Relaxed structures from a DFT study of the reaction SiHCl3(g) → SiHCl2* + Cl* (dissociative adsorption) at the two atoms of one dimer (bare Si and bare Si) on otherwise H-covered Si0.5Ge0.5(001)-2×1

They can include metastable forms and reference structures, such as a clean host or a free molecule. Learned potentials proposed many of the starting structures, and made any amorphous part.

A slab (Cl3Ge55H47Si58), relaxed in r2SCAN+rVV10 with the first 64 atoms held:
163
Lattice="15.6879 0 0 0 15.6879 0 0 0 27.5" pbc="T T F"
H 1.961 0.828 6.032
H 5.883 0.79 6
H 9.805 0.828 6.032
H 13.727 0.79 6
H 1.961 3.094 6.032
H 5.883 3.132 6
H 9.805 3.094 6.032
H 13.727 3.132 6
H 1.961 4.75 6.032
H 5.883 4.75 6.032
H 9.805 4.712 6
H 13.727 4.712 6
H 1.961 7.016 6.032
H 5.883 7.016 6.032
H 9.805 7.054 6
H 13.727 7.054 6
H 1.961 8.634 6
H 5.883 8.634 6
H 9.805 8.634 6
H 13.727 8.672 6.032
H 13.727 10.938 6.032
H 1.961 10.976 6
H 5.883 10.976 6
H 9.805 10.976 6
H 1.961 12.594 6.032
H 5.883 12.594 6.032
H 9.805 12.556 6
H 13.727 12.594 6.032
H 1.961 14.86 6.032
H 5.883 14.86 6.032
H 9.805 14.898 6
H 13.727 14.86 6.032
Si 1.961 1.961 7
Ge 5.883 1.961 7
Si 9.805 1.961 7
Ge 13.727 1.961 7
Si 1.961 5.883 7
Si 5.883 5.883 7
Ge 9.805 5.883 7
Ge 13.727 5.883 7
Ge 1.961 9.805 7
Ge 5.883 9.805 7
Ge 9.805 9.805 7
Si 13.727 9.805 7
Si 1.961 13.727 7
Si 5.883 13.727 7
Ge 9.805 13.727 7
Si 13.727 13.727 7
Si 0 1.961 8.387
Ge 3.922 1.961 8.387
Si 7.844 1.961 8.387
Ge 11.766 1.961 8.387
Ge 0 5.883 8.387
Si 3.922 5.883 8.387
Ge 7.844 5.883 8.387
Ge 11.766 5.883 8.387
Ge 0 9.805 8.387
Si 3.922 9.805 8.387
Si 7.844 9.805 8.387
Si 11.766 9.805 8.387
Ge 0 13.727 8.387
Ge 3.922 13.727 8.387
Si 7.844 13.727 8.387
Si 11.766 13.727 8.387
Si 7.838 0.001 9.727
Si 3.952 3.949 9.736
Si 7.842 11.766 9.718
Si 11.778 11.768 9.717
Ge 3.919 0 9.811
Si 15.653 0.029 9.757
Ge 7.816 3.897 9.778
Si 11.827 3.918 9.765
Ge 15.635 3.892 9.784
Ge 3.925 7.847 9.762
Si 15.682 7.845 9.763
Ge 7.831 7.871 9.79
Ge 11.776 7.875 9.791
Ge 3.936 11.732 9.784
Si 15.676 11.764 9.763
Ge 11.795 15.657 9.803
Si 9.807 11.787 11.001
Si 1.907 0.019 11.072
Ge 1.993 3.899 11.071
Ge 9.854 3.886 11.072
Si 1.93 7.873 11.061
Si 9.8 7.892 11.112
Si 1.93 11.739 11.061
Si 9.768 15.674 11.065
Si 13.763 -0.001 11.223
Ge 5.845 3.93 11.248
Si 13.701 3.887 11.228
Ge 13.766 7.865 11.232
Ge 5.933 11.749 11.229
Ge 13.723 11.777 11.194
Ge 5.92 15.682 11.229
Ge 5.872 7.856 11.272
Si 9.778 13.713 12.343
Si 1.965 1.935 12.408
Si 9.79 1.915 12.388
Ge 1.95 5.914 12.406
Ge 9.784 5.904 12.429
Si 1.942 9.806 12.38
Si 9.765 9.868 12.353
Ge 1.938 13.72 12.378
Si 13.719 1.944 12.601
Si 13.771 9.823 12.639
Si 13.76 13.747 12.616
Ge 5.842 1.955 12.707
Ge 5.893 5.89 12.738
Ge 13.769 5.855 12.668
Ge 5.898 13.715 12.705
Ge 5.904 9.811 12.751
Ge 11.675 9.836 13.849
Ge 11.665 13.726 13.833
Si 3.748 1.94 13.931
Ge 0.079 1.986 13.89
Ge 11.661 1.953 13.875
Si 0.115 9.806 13.88
Si 3.751 9.8 13.898
Si 0.08 13.691 13.896
Si 3.78 13.714 13.915
Si 8.01 13.699 13.904
Ge 7.973 1.932 13.951
Ge 11.704 5.841 14.018
Si 0.131 5.894 13.953
Ge 3.79 5.918 14.003
Si 8.032 9.777 13.952
Ge 7.979 5.97 14.062
Si 10.693 7.861 14.72
Si 0.721 7.873 15.11
Si 0.676 11.75 15.099
Ge 3.127 11.757 15.14
Si 8.569 11.758 15.121
Si 8.588 15.623 15.141
Si 0.687 3.942 15.152
Ge 3.129 3.888 15.199
Ge 8.612 3.913 15.247
Si 11.046 3.864 15.179
Si 3.126 7.909 15.16
Ge 11.008 11.781 15.155
Ge 0.673 15.65 15.153
Ge 3.17 15.661 15.168
Ge 11.027 15.666 15.16
Si 8.495 7.939 15.404
H 11.648 3.796 16.542
H 0.129 3.918 16.537
H 13.621 6.148 16.535
H 0.205 7.902 16.51
H 0.133 11.732 16.49
H 8.051 11.786 16.52
H 8.053 15.599 16.533
H 3.658 3.845 16.641
H 3.616 7.97 16.568
H 3.655 11.741 16.583
H 11.609 11.778 16.569
H 11.605 15.638 16.584
H 0.118 15.664 16.587
H 3.7 15.662 16.61
H 8.115 3.847 16.7
Cl 13.073 8.878 17.288
Si 13.238 6.896 17.741
Cl 11.437 6.247 18.413
Cl 14.644 6.637 19.178

A slab (Cl3Ge55H47Si58), relaxed in r2SCAN+rVV10 with the first 64 atoms held:
163
Lattice="15.6879 0 0 0 15.6879 0 0 0 27.5" pbc="T T F"
H 1.961 0.828 6.032
H 5.883 0.79 6
H 9.805 0.828 6.032
H 13.727 0.79 6
H 1.961 3.094 6.032
H 5.883 3.132 6
H 9.805 3.094 6.032
H 13.727 3.132 6
H 1.961 4.75 6.032
H 5.883 4.75 6.032
H 9.805 4.712 6
H 13.727 4.712 6
H 1.961 7.016 6.032
H 5.883 7.016 6.032
H 9.805 7.054 6
H 13.727 7.054 6
H 1.961 8.634 6
H 5.883 8.634 6
H 9.805 8.634 6
H 13.727 8.672 6.032
H 13.727 10.938 6.032
H 1.961 10.976 6
H 5.883 10.976 6
H 9.805 10.976 6
H 1.961 12.594 6.032
H 5.883 12.594 6.032
H 9.805 12.556 6
H 13.727 12.594 6.032
H 1.961 14.86 6.032
H 5.883 14.86 6.032
H 9.805 14.898 6
H 13.727 14.86 6.032
Si 1.961 1.961 7
Ge 5.883 1.961 7
Si 9.805 1.961 7
Ge 13.727 1.961 7
Si 1.961 5.883 7
Si 5.883 5.883 7
Ge 9.805 5.883 7
Ge 13.727 5.883 7
Ge 1.961 9.805 7
Ge 5.883 9.805 7
Ge 9.805 9.805 7
Si 13.727 9.805 7
Si 1.961 13.727 7
Si 5.883 13.727 7
Ge 9.805 13.727 7
Si 13.727 13.727 7
Si 0 1.961 8.387
Ge 3.922 1.961 8.387
Si 7.844 1.961 8.387
Ge 11.766 1.961 8.387
Ge 0 5.883 8.387
Si 3.922 5.883 8.387
Ge 7.844 5.883 8.387
Ge 11.766 5.883 8.387
Ge 0 9.805 8.387
Si 3.922 9.805 8.387
Si 7.844 9.805 8.387
Si 11.766 9.805 8.387
Ge 0 13.727 8.387
Ge 3.922 13.727 8.387
Si 7.844 13.727 8.387
Si 11.766 13.727 8.387
Si 7.838 0.001 9.728
Si 3.951 3.949 9.736
Si 7.842 11.764 9.722
Si 11.777 11.769 9.715
Ge 3.92 0 9.811
Si 15.653 0.029 9.757
Ge 7.811 3.897 9.779
Si 11.825 3.916 9.762
Ge 15.637 3.891 9.783
Ge 3.925 7.848 9.763
Si 15.683 7.846 9.763
Ge 7.83 7.872 9.793
Ge 11.775 7.876 9.791
Ge 3.938 11.732 9.784
Si 15.678 11.764 9.762
Ge 11.795 15.657 9.802
Si 9.809 11.784 11.005
Si 1.907 0.02 11.071
Ge 1.993 3.9 11.072
Ge 9.852 3.881 11.068
Si 1.932 7.873 11.062
Si 9.8 7.891 11.117
Si 1.932 11.74 11.06
Si 9.769 15.673 11.066
Si 13.762 0.001 11.222
Si 13.7 3.882 11.219
Ge 13.766 7.865 11.228
Ge 5.931 11.745 11.235
Ge 13.722 11.783 11.185
Ge 5.92 15.682 11.23
Ge 5.841 3.933 11.253
Ge 5.87 7.856 11.277
Si 9.778 13.713 12.343
Si 1.965 1.936 12.406
Si 9.793 1.915 12.39
Ge 1.951 5.914 12.408
Ge 9.783 5.897 12.424
Si 1.947 9.808 12.379
Si 9.77 9.866 12.365
Ge 1.939 13.721 12.377
Si 13.718 1.944 12.6
Si 13.773 9.832 12.624
Si 13.761 13.749 12.612
Ge 5.839 1.955 12.708
Ge 13.771 5.846 12.652
Ge 5.881 5.894 12.749
Ge 5.897 13.715 12.707
Ge 5.897 9.807 12.764
Ge 11.666 13.731 13.83
Si 3.746 1.941 13.932
Ge 7.971 1.929 13.949
Ge 0.078 1.986 13.886
Ge 11.663 1.955 13.883
Si 0.122 5.889 13.94
Si 0.111 9.813 13.862
Si 3.742 9.796 13.916
Ge 11.694 9.848 13.857
Si 0.079 13.693 13.893
Si 3.778 13.715 13.916
Si 8.01 13.7 13.904
Ge 11.712 5.825 14
Ge 3.779 5.926 14.023
Si 8.031 9.788 13.96
Ge 7.977 5.956 14.058
Si 10.74 7.853 14.698
Si 0.68 3.943 15.147
Si 0.671 7.876 15.098
Si 0.67 11.751 15.093
Ge 3.121 11.762 15.144
Si 8.574 11.767 15.129
Si 8.588 15.624 15.141
Ge 3.121 3.885 15.202
Ge 8.612 3.905 15.247
Si 11.045 3.867 15.184
Si 3.073 7.911 15.172
Ge 11.013 11.792 15.159
Ge 0.671 15.652 15.151
Ge 3.167 15.662 15.168
Ge 11.027 15.666 15.162
Si 8.547 7.929 15.35
H 0.12 3.916 16.53
H 0.118 7.913 16.485
H 0.122 11.729 16.481
H 8.065 11.804 16.53
H 8.052 15.599 16.533
H 3.643 3.832 16.647
H 11.633 3.83 16.554
H 3.506 7.974 16.593
H 3.639 11.757 16.59
H 11.613 11.791 16.573
H 11.604 15.633 16.585
H 0.114 15.665 16.584
H 3.697 15.663 16.611
H 8.117 3.834 16.7
Cl 5.859 6.182 17.417
Cl 5.912 9.526 17.55
Si 6.472 7.806 18.484
H 7.925 7.772 18.658
Cl 5.571 7.743 20.307

A slab (Cl3Ge55H47Si58), relaxed in r2SCAN+rVV10 with the first 64 atoms held:
163
Lattice="15.6879 0 0 0 15.6879 0 0 0 27.5" pbc="T T F"
H 1.961 0.828 6.032
H 5.883 0.79 6
H 9.805 0.828 6.032
H 13.727 0.79 6
H 1.961 3.094 6.032
H 5.883 3.132 6
H 9.805 3.094 6.032
H 13.727 3.132 6
H 1.961 4.75 6.032
H 5.883 4.75 6.032
H 9.805 4.712 6
H 13.727 4.712 6
H 1.961 7.016 6.032
H 5.883 7.016 6.032
H 9.805 7.054 6
H 13.727 7.054 6
H 1.961 8.634 6
H 5.883 8.634 6
H 9.805 8.634 6
H 13.727 8.672 6.032
H 13.727 10.938 6.032
H 1.961 10.976 6
H 5.883 10.976 6
H 9.805 10.976 6
H 1.961 12.594 6.032
H 5.883 12.594 6.032
H 9.805 12.556 6
H 13.727 12.594 6.032
H 1.961 14.86 6.032
H 5.883 14.86 6.032
H 9.805 14.898 6
H 13.727 14.86 6.032
Si 1.961 1.961 7
Ge 5.883 1.961 7
Si 9.805 1.961 7
Ge 13.727 1.961 7
Si 1.961 5.883 7
Si 5.883 5.883 7
Ge 9.805 5.883 7
Ge 13.727 5.883 7
Ge 1.961 9.805 7
Ge 5.883 9.805 7
Ge 9.805 9.805 7
Si 13.727 9.805 7
Si 1.961 13.727 7
Si 5.883 13.727 7
Ge 9.805 13.727 7
Si 13.727 13.727 7
Si 0 1.961 8.387
Ge 3.922 1.961 8.387
Si 7.844 1.961 8.387
Ge 11.766 1.961 8.387
Ge 0 5.883 8.387
Si 3.922 5.883 8.387
Ge 7.844 5.883 8.387
Ge 11.766 5.883 8.387
Ge 0 9.805 8.387
Si 3.922 9.805 8.387
Si 7.844 9.805 8.387
Si 11.766 9.805 8.387
Ge 0 13.727 8.387
Ge 3.922 13.727 8.387
Si 7.844 13.727 8.387
Si 11.766 13.727 8.387
Si 7.838 0.001 9.726
Si 3.95 3.95 9.736
Si 7.844 11.766 9.719
Si 11.779 11.769 9.716
Ge 3.919 0 9.81
Si 15.652 0.029 9.757
Ge 7.814 3.897 9.778
Si 11.826 3.918 9.767
Ge 15.634 3.892 9.785
Ge 3.924 7.847 9.761
Si 15.681 7.845 9.764
Ge 7.832 7.871 9.791
Ge 11.777 7.874 9.792
Ge 3.938 11.733 9.782
Si 15.676 11.764 9.763
Ge 11.795 15.657 9.803
Si 9.81 11.784 11.003
Si 1.907 0.021 11.07
Ge 1.991 3.902 11.074
Ge 9.852 3.884 11.072
Si 1.93 7.872 11.061
Si 9.802 7.888 11.115
Si 1.932 11.742 11.058
Si 9.768 15.672 11.065
Si 13.762 0 11.224
Ge 5.843 3.931 11.247
Si 13.701 3.888 11.23
Ge 13.766 7.862 11.234
Ge 5.933 11.749 11.228
Ge 13.723 11.779 11.192
Ge 5.92 15.682 11.227
Ge 5.871 7.856 11.27
Si 9.779 13.712 12.344
Si 1.965 1.936 12.406
Si 9.789 1.913 12.388
Ge 1.943 5.917 12.413
Ge 9.786 5.899 12.432
Si 1.948 9.809 12.373
Si 9.77 9.864 12.358
Ge 1.939 13.722 12.376
Si 13.717 1.945 12.602
Si 13.774 9.824 12.634
Si 13.761 13.747 12.616
Ge 5.841 1.954 12.703
Ge 5.888 5.892 12.737
Ge 13.77 5.853 12.675
Ge 5.904 9.811 12.748
Ge 5.898 13.716 12.704
Ge 11.666 13.726 13.835
Si 3.749 1.94 13.927
Ge 7.969 1.93 13.948
Ge 0.08 1.987 13.888
Ge 11.659 1.954 13.877
Si 0.121 9.81 13.868
Si 3.752 9.801 13.897
Si 8.031 9.776 13.948
Ge 11.684 9.834 13.857
Si 0.081 13.694 13.894
Si 3.781 13.716 13.913
Si 8.009 13.698 13.904
Ge 11.703 5.833 14.025
Si 0.127 5.898 13.967
Ge 3.788 5.924 14.005
Ge 7.975 5.97 14.058
Si 10.693 7.856 14.718
Si 0.711 7.887 15.117
Si 0.678 11.751 15.093
Ge 3.129 11.759 15.137
Si 8.567 11.757 15.119
Si 8.586 15.623 15.14
Si 0.693 3.939 15.152
Ge 3.134 3.888 15.195
Ge 8.603 3.911 15.243
Si 11.035 3.858 15.186
Si 3.12 7.914 15.163
Ge 11.006 11.781 15.158
Ge 0.674 15.653 15.152
Ge 3.171 15.662 15.166
Ge 11.025 15.666 15.161
Si 8.49 7.939 15.398
H 0.15 3.893 16.541
H 0.177 7.951 16.508
H 0.134 11.728 16.483
H 8.048 11.783 16.519
H 8.05 15.598 16.532
H 3.662 3.842 16.637
H 11.62 3.783 16.553
H 3.614 7.977 16.57
H 3.655 11.743 16.58
H 11.603 11.774 16.574
H 11.601 15.639 16.585
H 0.119 15.666 16.586
H 3.702 15.664 16.608
H 8.101 3.843 16.695
H 11.941 8.139 16.97
Cl 13.708 5.934 17.476
Si 12.216 7.182 18.061
Cl 10.541 6.111 18.447
Cl 12.786 8.208 19.713
